Relaxed structures: Ag3In with Fe on 2 of 15 Ag sites

The cell and atoms relaxed within their starting symmetry. The learned potential PET-MAD chose the sites of any additives.

The crystal (Ag13Fe2In5), relaxed in r2SCAN:
{"group": "C2/m", "cell": {"a": 17.437, "b": 5.846, "c": 7.239, "beta": 104.43}, "sites": [["Ag", "2b", 0, 0.5, 0], ["Ag", "4i", 0.1049, 0, 0.3938], ["Ag", "4i", 0.202, 0.5, 0.7902], ["Ag", "8j", 0.0474, 0.2514, 0.6945], ["Ag", "8j", 0.1511, 0.249, 0.0886], ["Fe", "4f", 0.25, 0.25, 0.5], ["In", "2a", 0, 0, 0], ["In", "4i", 0.1076, 0.5, 0.3984], ["In", "4i", 0.201, 0, 0.7825]]}
